Relaxed crystal structures

ScSe (R3m), relaxed in r2SCAN:
{"group": "R3m", "cell": {"a": 3.764, "c": 20.026}, "sites": [["Sc", "3a", 0, 0, 0], ["Sc", "3a", 0, 0, 0.1759], ["Se", "3a", 0, 0, 0.4193], ["Se", "3a", 0, 0, 0.5901]]}

YSe (R3m), relaxed in r2SCAN:
{"group": "R3m", "cell": {"a": 3.977, "c": 21.207}, "sites": [["Y", "3a", 0, 0, 0], ["Y", "3a", 0, 0, 0.1773], ["Se", "3a", 0, 0, 0.4203], ["Se", "3a", 0, 0, 0.5908]]}

LuSe (R3m), relaxed in r2SCAN:
{"group": "R3m", "cell": {"a": 3.853, "c": 20.993}, "sites": [["Lu", "3a", 0, 0, 0], ["Lu", "3a", 0, 0, 0.176], ["Se", "3a", 0, 0, 0.4193], ["Se", "3a", 0, 0, 0.5903]]}

ScS (R3m), relaxed in r2SCAN:
{"group": "R3m", "cell": {"a": 3.606, "c": 19.028}, "sites": [["Sc", "3a", 0, 0, 0], ["Sc", "3a", 0, 0, 0.1778], ["S", "3a", 0, 0, 0.4202], ["S", "3a", 0, 0, 0.5911]]}

YScSeS (R3m), relaxed in r2SCAN:
{"group": "R3m", "cell": {"a": 3.807, "c": 19.931}, "sites": [["Sc", "3a", 0, 0, 0], ["Y", "3a", 0, 0, 0.185], ["Se", "3a", 0, 0, 0.4203], ["S", "3a", 0, 0, 0.6009]]}

Y2TeSe (R3m), relaxed in PBEsol:
{"group": "R3m", "cell": {"a": 4.044, "c": 21.596}, "sites": [["Y", "3a", 0, 0, 0], ["Y", "3a", 0, 0, 0.1874], ["Te", "3a", 0, 0, 0.4263], ["Se", "3a", 0, 0, 0.5954]]}

ZrAs (R3m), relaxed in PBEsol:
{"group": "R3m", "cell": {"a": 3.74, "c": 19.674}, "sites": [["Zr", "3a", 0, 0, 0], ["Zr", "3a", 0, 0, 0.1769], ["As", "3a", 0, 0, 0.4209], ["As", "3a", 0, 0, 0.5891]]}

LaYSeS (R3m), relaxed in PBEsol:
{"group": "R3m", "cell": {"a": 3.942, "c": 21.322}, "sites": [["La", "3a", 0, 0, 0], ["Y", "3a", 0, 0, 0.1837], ["Se", "3a", 0, 0, 0.4298], ["S", "3a", 0, 0, 0.5874]]}

LuYSeS (R3m), relaxed in PBEsol:
{"group": "R3m", "cell": {"a": 3.782, "c": 20.319}, "sites": [["Y", "3a", 0, 0, 0], ["Lu", "3a", 0, 0, 0.1847], ["Se", "3a", 0, 0, 0.4269], ["S", "3a", 0, 0, 0.5913]]}

YZrAsS (R3m), relaxed in PBEsol:
{"group": "R3m", "cell": {"a": 3.749, "c": 19.839}, "sites": [["Y", "3a", 0, 0, 0], ["Zr", "3a", 0, 0, 0.1805], ["As", "3a", 0, 0, 0.4282], ["S", "3a", 0, 0, 0.5875]]}

LuScSeS (R3m), relaxed in r2SCAN:
{"group": "R3m", "cell": {"a": 3.75, "c": 19.797}, "sites": [["Lu", "3a", 0, 0, 0], ["Sc", "3a", 0, 0, 0.1854], ["Se", "3a", 0, 0, 0.4259], ["S", "3a", 0, 0, 0.5921]]}

LuScSeS (P63mc), no spin, relaxed in r2SCAN:
{"group": "P6_3mc", "cell": {"a": 3.776, "c": 12.895}, "sites": [["Lu", "2b", "1/3", "2/3", 0], ["Sc", "2b", "1/3", "2/3", 0.2802], ["Se", "2b", "1/3", "2/3", 0.6423], ["S", "2a", 0, 0, 0.3849]]}

YSe (P63/mmc), relaxed in r2SCAN:
{"group": "P6_3/mmc", "cell": {"a": 4.012, "c": 13.838}, "sites": [["Y", "4f", "1/3", "2/3", 0.6162], ["Se", "2a", 0, 0, 0], ["Se", "2c", "1/3", "2/3", 0.25]]}
